Relaxed point defects in Lu2HgO4 (C2/m)

Each is one defect in a periodic cell, named by the atoms that it adds and removes. Nearby atoms may have rearranged, and its site needn't be the most stable one. Unless it was free, the lattice is the bulk crystal's, which may come from another functional.

O in place of one Hg atom (Hg9Lu20O41, charge +2), loosely relaxed in r2SCAN:
70
Lattice="-5.4831 0 8.3467 -6.7156 8.7603 -0.0037 -6.7156 -8.7603 -0.0037" pbc="T T T"
O -4.309 -3.475 0.435
O -10.867 -1.605 0.402
O -10.839 1.6 0.4
O -4.3 3.474 0.43
O -4.321 0.015 0.475
Hg -6.114 -3.447 1.319
Hg -12.733 -1.719 1.274
Hg -6.165 0.044 1.338
Hg -12.711 1.711 1.265
Hg -6.099 3.433 1.34
Lu -9.961 -3.512 1.623
Lu -3.216 -1.729 1.642
Lu -3.18 1.738 1.618
Lu -9.956 3.511 1.625
Lu -10.081 0.007 1.891
O -7.735 -7.015 2.299
O -7.844 -3.444 2.338
O -7.757 7.019 2.306
O -7.915 -0.001 2.369
O -7.84 3.443 2.352
O -9.748 -5.28 2.865
O -9.752 5.278 2.866
O -9.812 -1.828 2.976
O -2.993 0.017 2.966
O -9.823 1.832 2.988
O -12.04 -3.533 3.216
O -5.332 -1.698 3.224
O -12.054 3.535 3.21
O -11.945 -0.002 3.321
O -5.361 1.72 3.271
Lu -7.67 -5.213 3.796
Lu -7.674 5.211 3.79
Lu -7.726 -1.73 3.901
Lu -14.352 -0.003 3.884
Lu -7.738 1.729 3.91
Lu -11.263 -5.28 4.448
Lu -11.283 5.278 4.439
Lu -11.353 -1.833 4.516
Lu -4.538 0.013 4.498
Lu -11.397 1.842 4.528
O -13.682 -1.825 5.038
O -6.984 -3.446 5.106
O -13.677 1.818 5.059
O -7.01 3.455 5.136
O -6.99 0.001 5.193
O -9.178 -5.211 5.393
O -9.197 5.201 5.378
O -9.327 -1.655 5.506
O -9.36 1.635 5.512
O -15.772 -0.014 5.562
O -11.081 6.998 5.941
O -11.039 -7.002 5.959
O -11.137 -3.563 5.978
O -11.137 3.578 5.965
O -11.546 0.053 6.207
Lu -15.673 -1.87 6.604
Lu -15.581 1.847 6.61
Lu -9.001 -3.471 6.69
Lu -9.002 3.462 6.677
Lu -8.891 -0.005 6.788
O -12.658 -0.436 6.897
Hg -12.854 -3.568 7.004
Hg -6.087 -1.766 6.988
Hg -6.055 1.768 6.986
Hg -12.835 3.577 7.026
O -13.275 0.496 7.629
O -14.667 -3.537 7.874
O -7.883 -1.763 7.91
O -7.863 1.758 7.888
O -14.649 3.56 7.89

O in place of one Hg atom (Hg9Lu20O41, charge -2), loosely relaxed in r2SCAN:
70
Lattice="-5.4831 0 8.3467 -6.7156 8.7603 -0.0037 -6.7156 -8.7603 -0.0037" pbc="T T T"
O -4.319 -3.506 0.438
O -11.002 -1.763 0.442
O -11.016 1.777 0.437
O -4.315 3.524 0.431
Hg -6.585 -0.255 0.541
O -4.297 0.033 0.467
Hg -12.82 1.736 1.338
Hg -6.108 3.471 1.344
Hg -6.112 -3.462 1.36
Hg -12.803 -1.741 1.353
Lu -3.313 -1.698 1.648
Lu -9.875 0.001 1.561
Lu -9.992 -3.477 1.689
Lu -3.33 1.714 1.652
Lu -9.98 3.506 1.662
O -7.842 -7.008 2.349
O -7.735 -0.002 2.288
O -7.84 7.023 2.335
O -7.847 -3.467 2.375
O -7.841 3.484 2.354
O -9.754 -5.253 2.898
O -9.776 -1.708 2.934
O -3.019 0.005 2.925
O -9.759 1.729 2.891
O -9.754 5.271 2.896
O -11.984 -3.481 3.226
O -5.277 -1.773 3.228
O -5.276 1.776 3.227
O -11.981 3.514 3.198
O -12.089 0.005 3.343
Lu -7.646 1.72 3.823
Lu -7.685 -5.25 3.859
Lu -7.676 -1.711 3.853
Lu -14.353 -0.001 3.892
Lu -7.683 5.259 3.853
Lu -11.251 -5.276 4.48
Lu -4.562 0.003 4.452
Lu -11.304 1.766 4.479
Lu -11.247 5.286 4.489
Lu -11.331 -1.723 4.588
O -6.917 -3.487 5.104
O -13.704 -1.815 5.07
O -6.912 0.003 5.118
O -13.653 1.813 5.094
O -6.916 3.489 5.091
O -9.157 -5.26 5.447
O -15.899 0.01 5.416
O -9.171 1.755 5.429
O -9.172 5.255 5.449
O -9.196 -1.737 5.466
O -11.069 -7.025 5.984
O -11.111 -3.583 5.971
O -11.109 3.518 5.97
O -11.069 7.029 5.99
O -11.03 0.228 6.12
Lu -8.991 -3.504 6.694
Lu -15.538 -1.676 6.698
Lu -15.546 1.687 6.706
Lu -8.975 3.507 6.685
O -11.678 -0.914 6.814
Lu -8.939 0.014 6.761
Hg -12.832 -3.503 7.005
Hg -6.09 -1.765 7.004
Hg -6.09 1.788 6.994
Hg -12.833 3.491 6.997
O -14.621 -3.514 7.933
O -7.897 -1.785 7.915
O -14.592 0.013 7.887
O -7.893 1.794 7.91
O -14.621 3.53 7.926

O in place of one Hg atom (Hg9Lu20O41, charge -4), loosely relaxed in r2SCAN:
70
Lattice="-5.4831 0 8.3467 -6.7156 8.7603 -0.0037 -6.7156 -8.7603 -0.0037" pbc="T T T"
O -4.265 -3.489 0.398
O -10.856 -1.792 0.395
O -11.015 1.854 0.446
O -4.362 0.022 0.495
O -4.335 3.584 0.455
Hg -6.399 -0.301 0.576
Hg -13.037 0.965 0.925
Hg -6.05 -3.497 1.323
Hg -12.697 -1.933 1.385
Hg -6.127 3.488 1.364
Lu -9.876 -3.464 1.605
Lu -3.21 -1.75 1.612
Lu -9.926 0.022 1.696
Lu -3.255 1.743 1.711
Lu -10.087 3.464 1.69
O -7.78 -3.44 2.337
O -7.815 -6.999 2.387
O -7.789 0.027 2.354
O -7.878 3.474 2.355
O -7.798 6.963 2.377
O -9.698 -5.2 2.863
O -9.761 -1.762 2.93
O -2.985 -0.038 2.927
O -9.772 5.273 2.908
O -9.775 1.743 2.961
O -12.018 -3.508 3.207
O -5.294 -1.756 3.21
O -12.023 -0.021 3.21
O -5.18 1.813 3.163
O -11.985 3.561 3.199
Lu -7.576 -5.268 3.79
Lu -7.583 -1.688 3.827
Lu -7.628 1.72 3.794
Lu -7.68 5.252 3.84
Lu -14.32 0.034 3.877
Lu -11.187 -5.217 4.439
Lu -4.522 -0.006 4.475
Lu -11.287 5.309 4.519
Lu -11.253 -1.669 4.573
Lu -11.302 1.697 4.559
O -6.826 3.514 5.045
O -6.885 -3.491 5.109
O -13.661 -1.817 5.084
O -6.794 0.052 5.061
O -13.574 1.818 5.068
O -9.1 -5.208 5.404
O -9.098 -1.695 5.405
O -9.091 1.775 5.432
O -15.809 0.061 5.49
O -9.149 5.223 5.453
O -11.074 -6.929 5.897
O -11.032 7.024 5.926
O -11.009 -3.457 5.961
O -11.099 0.016 5.966
O -11.099 3.485 5.989
Lu -8.796 -3.421 6.647
Lu -15.545 -1.754 6.626
Lu -9.071 0.011 6.724
Lu -15.684 1.839 6.709
Lu -9.011 3.486 6.729
Hg -6.197 1.943 6.889
Hg -12.757 -3.497 6.958
Hg -12.831 3.491 7.006
Hg -5.863 -0.95 7.344
O -14.543 -3.677 7.876
O -7.923 -1.73 7.882
O -8.019 1.799 7.923
O -14.618 3.572 7.923
O -13.798 -0.904 8.003
O -14.538 0.391 8.062

O in place of one Hg atom (Hg9Lu20O41, charge +1, atomic moments summing to 0.9 μB), loosely relaxed in r2SCAN:
70
Lattice="-5.4831 0 8.3467 -6.7156 8.7603 -0.0037 -6.7156 -8.7603 -0.0037" pbc="T T T"
O -4.305 -3.473 0.434
O -10.843 -1.597 0.397
O -10.833 1.602 0.402
O -4.293 3.467 0.429
O -4.297 0.003 0.476
Hg -6.11 -3.43 1.322
Hg -12.713 -1.72 1.268
Hg -6.137 0.008 1.34
Hg -12.704 1.714 1.26
Hg -6.094 3.411 1.333
Lu -9.961 -3.513 1.633
Lu -3.204 -1.737 1.642
Lu -3.179 1.73 1.622
Lu -9.947 3.505 1.627
Lu -10.067 0.005 1.892
O -7.736 -7.019 2.275
O -7.845 -3.437 2.333
O -7.832 3.429 2.339
O -7.744 7.01 2.287
O -7.899 -0.006 2.359
O -9.741 -5.284 2.866
O -9.739 5.271 2.865
O -9.819 -1.826 2.984
O -2.975 0.005 2.96
O -9.822 1.827 2.991
O -12.031 -3.544 3.207
O -5.307 -1.72 3.243
O -12.042 3.538 3.203
O -11.947 -0.004 3.322
O -5.329 1.717 3.268
Lu -7.666 -5.219 3.794
Lu -7.663 5.209 3.796
Lu -7.733 -1.731 3.898
Lu -14.339 -0.011 3.882
Lu -7.733 1.723 3.901
Lu -11.264 -5.289 4.444
Lu -11.28 5.278 4.434
Lu -11.38 -1.833 4.525
Lu -4.524 -0.001 4.492
Lu -11.405 1.834 4.532
O -13.685 -1.844 5.041
O -13.693 1.824 5.026
O -7.005 -3.443 5.114
O -7.02 3.436 5.136
O -6.982 -0.007 5.186
O -9.182 -5.216 5.392
O -9.197 5.195 5.38
O -9.346 -1.646 5.511
O -15.778 -0.014 5.549
O -9.362 1.623 5.512
O -11.035 -7.008 5.962
O -11.139 -3.572 5.976
O -11.138 3.571 5.971
O -11.067 6.992 5.958
O -11.612 0.069 6.288
Lu -15.642 -1.869 6.587
Lu -15.559 1.835 6.604
Lu -9.003 -3.473 6.682
Lu -9.003 3.454 6.671
Lu -8.89 -0.007 6.791
Hg -12.854 -3.565 7.004
Hg -6.076 -1.77 6.991
O -12.771 -0.317 6.98
Hg -6.054 1.768 6.982
Hg -12.836 3.584 7.027
O -13.413 0.675 7.602
O -14.668 -3.545 7.877
O -7.877 -1.767 7.902
O -7.862 1.756 7.886
O -14.654 3.574 7.884

O in place of one Hg atom (Hg9Lu20O41, charge -1, atomic moments summing to 0.9 μB), loosely relaxed in r2SCAN:
70
Lattice="-5.4831 0 8.3467 -6.7156 8.7603 -0.0037 -6.7156 -8.7603 -0.0037" pbc="T T T"
O -4.308 -3.513 0.43
O -10.976 -1.728 0.437
Hg -6.734 -0.153 0.437
O -10.98 1.725 0.427
O -4.304 3.523 0.429
O -4.468 0.013 0.477
Hg -6.104 -3.473 1.347
Hg -12.796 -1.735 1.334
Hg -12.801 1.718 1.323
Hg -6.099 3.479 1.34
Lu -9.887 0 1.632
Lu -9.964 3.508 1.65
Lu -9.97 -3.494 1.669
Lu -3.338 -1.712 1.668
Lu -3.35 1.718 1.672
O -7.826 -7.017 2.339
O -7.723 0.01 2.307
O -7.831 7.019 2.331
O -7.833 -3.473 2.368
O -7.829 3.487 2.355
O -9.747 -5.264 2.898
O -9.756 -1.733 2.931
O -3.021 0.002 2.931
O -9.751 1.75 2.899
O -9.754 5.268 2.896
O -11.975 -3.491 3.219
O -5.271 -1.774 3.246
O -5.267 1.779 3.247
O -11.996 3.525 3.196
O -12.046 -0.001 3.324
Lu -7.633 1.725 3.832
Lu -7.682 5.253 3.845
Lu -7.674 -5.256 3.85
Lu -7.652 -1.717 3.854
Lu -14.345 -0.003 3.895
Lu -11.244 -5.281 4.49
Lu -11.317 -1.764 4.525
Lu -4.558 0.001 4.473
Lu -11.309 1.792 4.458
Lu -11.249 5.286 4.491
O -6.949 -3.482 5.128
O -13.682 -1.823 5.059
O -6.901 -0.001 5.123
O -13.642 1.806 5.091
O -6.934 3.488 5.118
O -9.179 1.73 5.432
O -9.17 5.262 5.449
O -9.156 -5.277 5.451
O -9.216 -1.712 5.467
O -15.866 0.001 5.465
O -11.074 -7.021 6.006
O -11.094 -3.557 5.965
O -11.096 3.518 5.964
O -11.074 7.02 6.006
O -11.051 0.249 6.111
Lu -8.968 -3.496 6.68
Lu -15.545 -1.727 6.691
Lu -15.542 1.723 6.693
Lu -8.963 3.495 6.675
O -11.836 -0.771 6.756
Lu -8.948 0.012 6.768
Hg -12.817 -3.522 6.996
Hg -6.103 -1.743 7.019
Hg -6.105 1.754 7.012
Hg -12.815 3.497 6.995
O -14.609 -3.528 7.921
O -7.922 -1.738 7.927
O -7.921 1.736 7.93
O -14.608 3.528 7.917
O -14.436 -0.012 7.966

Lu in place of one O atom (Hg10Lu21O39, charge +1), loosely relaxed in r2SCAN:
70
Lattice="-5.4831 0 8.3467 -6.7156 8.7603 -0.0037 -6.7156 -8.7603 -0.0037" pbc="T T T"
O -4.144 -0.036 0.41
O -11.129 1.986 0.39
O -4.308 3.368 0.441
O -4.301 -3.497 0.463
Lu -8.386 -1.541 0.913
Hg -5.944 6.618 1.054
Hg -6.246 -6.746 1.241
Hg -6.162 3.343 1.29
Hg -6.061 -3.535 1.441
Hg -5.952 0.134 1.444
Lu -3.091 -1.77 1.585
Lu -3.184 1.677 1.596
Lu -9.946 3.531 1.636
Lu -10.616 0.23 1.748
Lu -10.273 -3.76 1.797
O -7.926 -3.311 2.302
O -7.849 -6.993 2.387
O -9.979 -1.709 2.43
O -7.841 3.436 2.386
O -7.782 6.976 2.398
O -7.842 -0.147 2.461
O -3.031 -0.028 2.875
O -9.825 1.76 2.919
O -9.752 5.244 2.886
O -9.758 -5.371 2.98
O -12.089 3.544 3.185
O -11.956 -3.617 3.261
O -5.334 -1.78 3.263
O -12.119 0.035 3.25
O -5.373 1.692 3.252
Lu -14.336 -0.051 3.766
Lu -7.649 5.235 3.788
Lu -7.674 -5.292 3.933
Lu -7.707 1.706 3.868
Lu -7.5 -1.776 4.03
Lu -11.342 -1.755 4.502
Lu -4.476 -0.028 4.456
Lu -11.221 5.228 4.472
Lu -11.295 -5.341 4.575
Lu -11.297 1.752 4.58
O -6.882 -3.564 5.13
O -13.65 -1.811 5.138
O -13.6 1.794 5.147
O -6.984 -0.01 5.203
O -6.88 3.461 5.176
O -9.239 -1.877 5.28
O -15.802 0.056 5.365
O -9.184 1.771 5.448
O -9.118 5.156 5.394
O -9.2 -5.302 5.499
O -11.051 -0.049 5.83
O -11.027 7.004 5.873
O -11.063 -7.122 5.977
O -11.173 -3.545 6.013
O -11.096 3.525 5.988
Lu -15.613 -1.746 6.439
Lu -9.013 -0.065 6.616
Lu -9.03 -3.529 6.714
Lu -15.651 1.71 6.725
Lu -8.972 3.461 6.691
Hg -12.935 -3.551 6.994
Hg -6.037 -1.768 6.999
Hg -6.104 1.668 6.952
Hg -12.834 3.597 7.011
Hg -12.71 0.522 7.291
O -7.922 -1.83 7.79
O -7.874 1.793 7.884
O -14.635 3.54 7.917
O -14.726 -3.271 8.043
O -15.274 -0.418 8.156

Lu in place of one O atom (Hg10Lu21O39, charge +3), loosely relaxed in r2SCAN:
70
Lattice="-5.4831 0 8.3467 -6.7156 8.7603 -0.0037 -6.7156 -8.7603 -0.0037" pbc="T T T"
O -4.362 -3.261 0.312
O -4.28 -0.202 0.262
O -11.028 1.805 0.443
O -4.338 3.457 0.444
O -10.973 -1.766 0.456
Hg -12.775 -1.741 1.33
Hg -6.063 0.254 1.315
Hg -6.129 3.503 1.341
Hg -6.07 -3.633 1.402
Hg -12.805 1.721 1.369
Lu -9.972 -3.504 1.647
Lu -3.101 -1.743 1.633
Lu -9.89 0.005 1.563
Lu -3.213 1.787 1.648
Lu -9.941 3.485 1.631
O -7.834 -3.536 2.346
O -7.819 -7.017 2.384
O -7.809 0.061 2.35
O -7.845 3.502 2.374
O -7.761 7.016 2.389
O -3.063 0.001 2.836
O -9.763 5.268 2.841
O -9.758 -5.27 2.892
O -9.771 1.776 2.893
O -9.699 -1.751 2.972
O -11.987 -3.532 3.199
O -5.364 -1.763 3.208
O -5.319 1.739 3.186
O -12.03 3.55 3.2
O -12.04 0.031 3.371
Lu -7.568 -1.724 3.719
Lu -7.714 -5.265 3.841
Lu -7.679 5.245 3.847
Lu -14.378 0.004 3.857
Lu -7.724 1.766 3.852
Lu -11.386 -1.795 4.331
Lu -4.527 -0.011 4.447
Lu -11.296 1.831 4.431
Lu -11.2 5.295 4.449
Lu -11.271 -5.286 4.457
O -7.122 -3.405 5.122
O -13.616 -1.788 5.13
O -6.955 -0.033 5.11
O -13.661 1.794 5.133
O -6.911 3.475 5.111
O -9.218 -5.275 5.415
O -15.894 0 5.372
O -9.157 5.229 5.404
O -9.285 1.663 5.488
O -9.655 -1.466 5.847
O -11.091 -7.041 5.933
O -11.147 3.569 5.928
O -11.017 7.009 5.923
O -11.144 -3.455 6.053
Lu -8.751 -3.602 6.58
Lu -15.588 -1.714 6.681
Lu -8.454 0.117 6.682
Lu -15.687 1.699 6.692
Lu -9.071 3.504 6.703
Hg -12.684 0.32 6.79
Hg -12.971 -3.732 6.926
Hg -12.819 3.493 7.024
Hg -12.669 6.924 7.013
Hg -12.722 -6.883 7.056
Lu -10.89 -1.704 7.501
O -14.713 -3.573 7.899
O -7.762 -1.811 7.887
O -14.692 0.03 7.854
O -7.831 1.868 7.94
O -14.648 3.544 7.894

Lu in place of one O atom (Hg10Lu21O39, charge +5), loosely relaxed in r2SCAN:
70
Lattice="-5.4831 0 8.3467 -6.7156 8.7603 -0.0037 -6.7156 -8.7603 -0.0037" pbc="T T T"
O -4.17 -3.429 0.37
O -4.151 -0.093 0.465
O -11.001 1.725 0.456
O -4.286 3.541 0.473
O -10.962 -1.858 0.576
Lu -3.004 -1.792 1.231
Hg -5.949 -3.439 1.339
Hg -6.004 -0.089 1.283
Hg -12.824 1.777 1.254
Hg -6.104 3.594 1.33
Hg -12.786 -1.874 1.394
Lu -9.783 -3.541 1.627
Lu -9.891 -0.022 1.615
Lu -9.986 3.503 1.647
Lu -3.28 1.771 1.661
O -7.854 -7.007 2.255
O -7.714 -0.013 2.313
O -7.871 3.63 2.337
O -7.658 -3.533 2.368
O -7.853 7.005 2.351
O -9.756 -5.227 2.915
O -9.628 -1.784 2.887
O -9.722 1.724 2.856
O -9.901 5.358 2.907
O -5.389 1.936 3.135
O -3.059 0.089 3.18
O -12.059 3.315 3.23
O -11.958 -0.075 3.254
O -12.119 -3.396 3.412
Lu -14.098 0.099 3.634
Lu -7.752 -5.347 3.85
O -5.259 -1.765 3.84
Lu -7.743 1.832 3.776
Lu -7.592 -1.772 3.884
Lu -7.515 5.174 3.875
Lu -9.773 7.012 4.22
Lu -11.226 -5.158 4.501
Lu -11.03 -1.752 4.483
Lu -4.982 0.36 4.47
Lu -11.16 1.639 4.47
Lu -11.612 4.87 4.559
O -14.406 -1.56 5.067
O -7.023 0.126 5.116
O -6.968 -3.646 5.158
O -13.968 1.587 5.164
O -7.037 3.555 5.178
O -9.208 -5.25 5.44
O -9.068 -1.745 5.437
O -9.184 1.757 5.398
O -9.573 5.312 5.61
O -11.14 -6.878 5.958
O -11.019 -3.433 5.994
O -11.071 -0.062 5.993
O -11.199 3.254 6.036
O -10.545 7.935 6.12
Lu -8.8 -3.523 6.619
Lu -8.863 0.033 6.634
Lu -15.744 1.787 6.715
Lu -9.038 3.474 6.705
Hg -5.654 -1.424 6.933
Hg -12.827 -0.012 6.947
Hg -12.713 -3.523 7.015
Lu -15.518 -1.891 7.002
Hg -6.154 1.9 7.031
Hg -12.886 3.293 7.094
O -7.516 -1.773 7.696
O -14.66 0.003 7.802
O -14.51 -3.629 7.899
O -7.957 1.774 7.909
O -14.703 3.407 7.911

Lu in place of one O atom (Hg10Lu21O39, charge -1), loosely relaxed in r2SCAN:
70
Lattice="-5.4831 0 8.3467 -6.7156 8.7603 -0.0037 -6.7156 -8.7603 -0.0037" pbc="T T T"
O -4.206 -0.091 0.443
O -11.07 1.977 0.381
O -4.301 3.293 0.409
O -4.21 -3.444 0.458
Lu -8.432 -1.697 0.893
Hg -5.919 6.739 1.033
Hg -6.265 -6.572 1.15
Hg -6.177 3.24 1.225
Lu -3.061 -1.773 1.532
Hg -6.02 0.072 1.523
Hg -6.016 -3.514 1.592
Lu -3.189 1.65 1.588
Lu -9.914 3.571 1.582
Lu -10.531 0.281 1.74
Lu -10.341 -3.796 1.775
O -10.116 -1.732 2.316
O -7.842 -6.978 2.373
O -7.835 3.441 2.358
O -7.772 6.986 2.38
O -8.056 -3.313 2.454
O -7.986 -0.194 2.469
O -3.024 -0.046 2.863
O -9.837 1.843 2.938
O -9.736 5.259 2.878
O -9.821 -5.418 2.978
O -12.031 -3.625 3.227
O -12.089 0.088 3.23
O -5.401 1.653 3.219
O -12.114 3.581 3.22
O -5.347 -1.779 3.275
Lu -14.314 -0.025 3.737
Lu -7.605 5.246 3.773
Lu -7.728 -5.262 3.898
Lu -7.735 1.71 3.869
Lu -7.514 -1.769 4.05
Lu -4.444 -0.022 4.46
Lu -11.164 5.243 4.481
Lu -11.325 -5.297 4.598
Lu -11.417 -1.765 4.558
Lu -11.322 1.765 4.585
O -13.656 -1.77 5.075
O -13.613 1.832 5.15
O -6.899 3.397 5.149
O -6.9 -3.543 5.159
O -6.936 0.01 5.158
O -9.255 -1.784 5.264
O -15.78 0.07 5.342
O -9.076 5.156 5.365
O -9.209 -5.289 5.486
O -9.201 1.772 5.462
O -11.175 -3.495 5.917
O -11.134 -0.026 5.878
O -10.962 7.006 5.853
O -11.048 -7.12 5.958
O -11.051 3.564 5.982
Lu -15.489 -1.762 6.417
Lu -9.097 -3.488 6.675
Lu -9.081 -0.043 6.652
Lu -15.621 1.717 6.699
Lu -8.882 3.5 6.696
Hg -6.112 1.508 6.936
Hg -6 -1.762 6.98
Hg -12.821 3.7 6.968
Hg -12.65 0.741 7.434
Hg -12.584 -4.333 7.511
O -7.917 -1.765 7.731
O -7.911 1.648 7.865
O -14.626 3.578 7.872
O -14.95 -3.203 8.088
O -15.112 -0.33 8.104

Lu in place of one O atom (Hg10Lu21O39, charge +2, atomic moments summing to 0.8 μB), loosely relaxed in r2SCAN:
70
Lattice="-5.4831 0 8.3467 -6.7156 8.7603 -0.0037 -6.7156 -8.7603 -0.0037" pbc="T T T"
O -4.198 -0.029 0.417
O -11.126 1.951 0.392
O -4.32 3.374 0.436
O -4.288 -3.504 0.457
Lu -8.346 -1.63 0.941
Hg -5.907 6.755 1.067
Hg -6.24 -6.784 1.253
Hg -6.163 3.354 1.291
Hg -5.968 0.115 1.426
Hg -6.037 -3.578 1.454
Lu -3.09 -1.777 1.593
Lu -3.195 1.683 1.611
Lu -9.939 3.528 1.63
Lu -10.558 0.231 1.741
Lu -10.297 -3.765 1.795
O -7.898 -3.36 2.331
O -7.849 -6.988 2.399
O -9.929 -1.717 2.408
O -7.813 -0.133 2.409
O -7.84 3.443 2.381
O -7.769 6.973 2.392
O -3.029 -0.034 2.871
O -9.807 1.762 2.92
O -9.752 5.241 2.888
O -9.768 -5.367 2.976
O -5.369 1.689 3.234
O -12.084 3.53 3.216
O -11.962 -3.595 3.26
O -5.341 -1.776 3.262
O -12.077 0.033 3.262
Lu -14.344 -0.049 3.761
Lu -7.653 5.24 3.785
Lu -7.683 -5.28 3.929
Lu -7.7 1.717 3.874
Lu -7.5 -1.775 4.043
Lu -11.359 -1.765 4.503
Lu -4.481 -0.026 4.455
Lu -11.219 5.236 4.48
Lu -11.301 -5.338 4.572
Lu -11.295 1.773 4.567
O -6.906 -3.55 5.151
O -13.65 -1.792 5.151
O -6.985 -0.006 5.194
O -13.606 1.774 5.178
O -6.89 3.46 5.167
O -9.264 -1.83 5.281
O -15.814 0.055 5.367
O -9.202 1.756 5.444
O -9.116 5.168 5.4
O -9.21 -5.281 5.486
O -11.1 -0.047 5.905
O -11.033 7.007 5.885
O -11.083 -7.109 5.972
O -11.181 -3.54 6.012
O -11.098 3.529 5.993
Lu -15.617 -1.745 6.45
Lu -8.999 -0.05 6.639
Lu -9.029 -3.514 6.704
Lu -15.69 1.737 6.703
Lu -8.98 3.458 6.688
Hg -12.942 -3.569 6.994
Hg -6.043 -1.76 7.005
Hg -6.117 1.669 6.961
Hg -12.837 3.585 7.009
Hg -12.814 0.394 7.163
O -7.929 -1.8 7.795
O -7.896 1.762 7.885
O -14.637 3.515 7.906
O -14.737 -3.278 8.048
O -15.073 -0.342 8.122

Lu in place of one O atom (Hg10Lu21O39, charge +4, atomic moments summing to 0.8 μB), loosely relaxed in r2SCAN:
70
Lattice="-5.4831 0 8.3467 -6.7156 8.7603 -0.0037 -6.7156 -8.7603 -0.0037" pbc="T T T"
O -4.347 -0.201 0.233
O -4.373 -3.237 0.3
O -11.011 1.764 0.449
O -4.335 3.457 0.446
O -10.959 -1.729 0.455
Hg -12.77 -1.726 1.32
Hg -6.048 0.232 1.349
Hg -6.125 3.496 1.339
Hg -6.062 -3.668 1.403
Hg -12.797 1.711 1.365
Lu -9.971 -3.502 1.646
Lu -3.107 -1.741 1.625
Lu -9.888 0.002 1.605
Lu -9.921 3.483 1.627
Lu -3.204 1.803 1.655
O -7.83 -3.544 2.34
O -7.797 0.076 2.343
O -7.804 -7.002 2.396
O -7.835 3.499 2.378
O -7.75 7.018 2.398
O -3.047 0.006 2.829
O -9.746 5.269 2.827
O -9.754 -5.26 2.898
O -9.756 1.781 2.889
O -9.677 -1.752 2.981
O -11.994 -3.539 3.195
O -5.34 -1.753 3.191
O -5.311 1.727 3.189
O -12.019 3.567 3.187
O -12.012 0.031 3.371
Lu -7.537 -1.727 3.701
Lu -7.711 -5.242 3.838
Lu -14.374 0.007 3.837
Lu -7.66 5.236 3.831
Lu -7.722 1.763 3.864
Lu -11.377 -1.812 4.32
Lu -4.504 -0.006 4.449
Lu -11.286 1.862 4.401
Lu -11.178 5.306 4.44
Lu -11.27 -5.296 4.46
O -7.15 -3.389 5.121
O -6.975 -0.044 5.109
O -13.59 1.787 5.138
O -6.913 3.467 5.11
O -13.561 -1.751 5.181
O -9.202 -5.298 5.42
O -15.861 0.01 5.388
O -9.137 5.242 5.396
O -9.313 1.661 5.492
O -11.098 -7.047 5.944
O -9.753 -1.442 5.889
O -11.152 3.585 5.927
O -11.016 7.012 5.921
O -11.152 -3.494 6.057
Lu -8.778 -3.587 6.578
Lu -15.604 -1.736 6.682
Lu -8.484 0.102 6.678
Hg -12.79 0.321 6.741
Lu -15.721 1.719 6.706
Lu -9.078 3.501 6.703
Hg -12.983 -3.79 6.926
Hg -12.824 3.547 7.023
Hg -12.678 6.942 7.005
Hg -12.739 -6.918 7.057
Lu -10.978 -1.749 7.529
O -14.723 -3.571 7.896
O -7.775 -1.8 7.877
O -14.626 0.017 7.875
O -7.848 1.851 7.939
O -14.657 3.552 7.885

Hg in place of one O atom (Hg11Lu20O39, charge +4), relaxed in r2SCAN:
70
Lattice="-5.4831 0 8.3467 -6.7156 8.7603 -0.0037 -6.7156 -8.7603 -0.0037" pbc="T T T"
O -4.331 -3.344 0.351
O -4.228 0.049 0.385
O -4.304 3.49 0.444
O -10.96 -1.729 0.463
O -11.008 1.74 0.457
Hg -12.771 -1.737 1.323
Hg -6.109 3.501 1.319
Hg -6.076 -3.612 1.372
Hg -6.026 0.185 1.377
Hg -12.791 1.717 1.371
Lu -9.945 -3.507 1.625
Lu -3.129 -1.747 1.612
Lu -9.886 -0.008 1.621
Lu -3.182 1.792 1.64
Lu -9.92 3.497 1.604
O -7.817 -3.533 2.349
O -7.781 0.063 2.338
O -7.787 -6.997 2.42
O -7.825 3.482 2.36
O -7.76 7.002 2.385
O -9.739 5.265 2.839
O -9.742 -5.25 2.894
O -3.02 -0.005 2.864
O -9.751 1.778 2.883
O -9.685 -1.757 2.981
O -12.025 -3.558 3.183
O -5.347 -1.739 3.218
O -5.313 1.679 3.177
O -12.03 3.567 3.221
O -12.011 0.015 3.416
Lu -7.556 -1.731 3.739
Lu -7.695 -5.214 3.841
Lu -14.383 -0.011 3.803
Lu -7.662 5.21 3.816
Lu -7.739 1.751 3.877
Lu -11.365 -1.855 4.347
Lu -11.259 -5.329 4.435
Lu -11.277 1.874 4.394
Lu -11.175 5.304 4.444
Lu -4.48 -0.023 4.472
O -7.198 -3.377 5.148
O -7.021 -0.041 5.139
O -6.978 3.449 5.12
O -13.559 -1.741 5.189
O -13.511 1.739 5.186
O -9.166 -5.34 5.414
O -15.825 0.001 5.411
O -9.134 5.262 5.397
O -9.343 1.652 5.509
O -9.748 -1.459 5.825
O -11.085 -7.062 5.933
O -11.127 -3.663 5.921
O -11.142 3.595 5.944
O -11.035 7.008 5.944
Lu -8.908 -3.553 6.595
Hg -12.906 0.175 6.608
Lu -15.633 -1.752 6.705
Lu -8.541 0.086 6.716
Lu -15.717 1.724 6.73
Lu -9.035 3.507 6.696
Hg -12.903 -3.713 6.916
Hg -12.731 -6.917 7.036
Hg -6.003 -1.824 7.008
Hg -12.838 3.589 7.01
Hg -11.12 -1.61 7.612
O -14.662 -3.547 7.881
O -7.816 -1.8 7.876
O -14.592 -0.006 7.906
O -7.819 1.869 7.931
O -14.663 3.546 7.872
